Relaxed surfaces of GeSe4Mg3 (P4/nmm)

Miller indices refer to the conventional cell with roughly a = 3.9 Å, c = 22.2 Å. A slab's termination, or an adsorbate's site, needn't be the most stable one. Unless it was free, the lattice is the bulk crystal's, which may come from another functional.

A (001) slab (2 Ge, 6 Mg and 8 Se atoms), relaxed in r2SCAN+rVV10:
16
Lattice="3.8893 0 0 0 3.8893 0 0 0 33.5537" pbc="T T F"
Se 0.972 0.972 7.289
Ge 2.917 2.917 7.369
Mg 0.972 0.972 9.915
Se 2.917 2.917 9.997
Se 0.972 0.972 12.691
Mg 2.917 2.917 12.735
Mg 0.972 0.972 15.406
Se 2.917 2.917 15.428
Se 0.972 0.972 18.126
Mg 2.917 2.917 18.148
Mg 0.972 0.972 20.819
Se 2.917 2.917 20.863
Se 0.972 0.972 23.557
Mg 2.917 2.917 23.639
Ge 0.972 0.972 26.185
Se 2.917 2.917 26.265

A (112) slab (8 Ge, 24 Mg and 32 Se atoms), relaxed in r2SCAN+rVV10:
64
Lattice="5.5004 0 0 0 22.6351 0 0 0 26.9971" pbc="T T F"
Se 2.75 1.554 6.926
Ge 0 1.536 7.111
Se 0 4.048 7.736
Mg 2.75 3.946 7.95
Se 2.75 6.562 8.428
Mg 0 6.537 8.709
Se 0 9.144 9.109
Ge 2.75 0.721 9.325
Mg 2.75 9.069 9.367
Se 0 0.589 9.465
Se 2.75 11.704 9.804
Mg 0 11.648 10.064
Mg 0 3.109 10.32
Se 2.75 3.095 10.476
Se 0 14.275 10.505
Mg 2.75 14.183 10.765
Mg 2.75 5.821 11.045
Se 0 5.737 11.187
Se 2.75 16.808 11.153
Mg 0 16.791 11.429
Mg 0 8.392 11.747
Se 0 19.452 11.824
Se 2.75 8.37 11.884
Ge 2.75 19.41 11.941
Mg 2.75 11.008 12.447
Se 0 10.955 12.584
Ge 0 22.322 12.614
Se 2.75 22.364 12.557
Se 0 2.441 13.01
Mg 0 13.6 13.14
Mg 2.75 2.361 13.185
Se 2.75 13.566 13.316
Se 2.75 5.06 13.681
Mg 2.75 16.265 13.812
Mg 0 5.026 13.857
Se 0 16.184 13.987
Se 0 7.67 14.413
Ge 0 18.939 14.383
Se 2.75 18.896 14.44
Mg 2.75 7.618 14.55
Se 2.75 10.256 15.113
Ge 2.75 21.851 15.056
Mg 0 10.234 15.25
Se 0 21.808 15.173
Mg 0 1.834 15.568
Se 2.75 1.818 15.844
Se 0 12.888 15.81
Mg 2.75 12.804 15.952
Mg 2.75 4.443 16.232
Se 0 4.35 16.492
Se 2.75 15.531 16.521
Mg 0 15.516 16.677
Mg 0 6.978 16.933
Se 2.75 6.922 17.193
Se 0 18.036 17.532
Mg 2.75 9.556 17.63
Ge 2.75 17.904 17.672
Se 0 9.481 17.888
Mg 0 12.088 18.289
Se 2.75 12.064 18.569
Mg 2.75 14.68 19.047
Se 0 14.577 19.261
Ge 0 17.089 19.886
Se 2.75 17.071 20.071
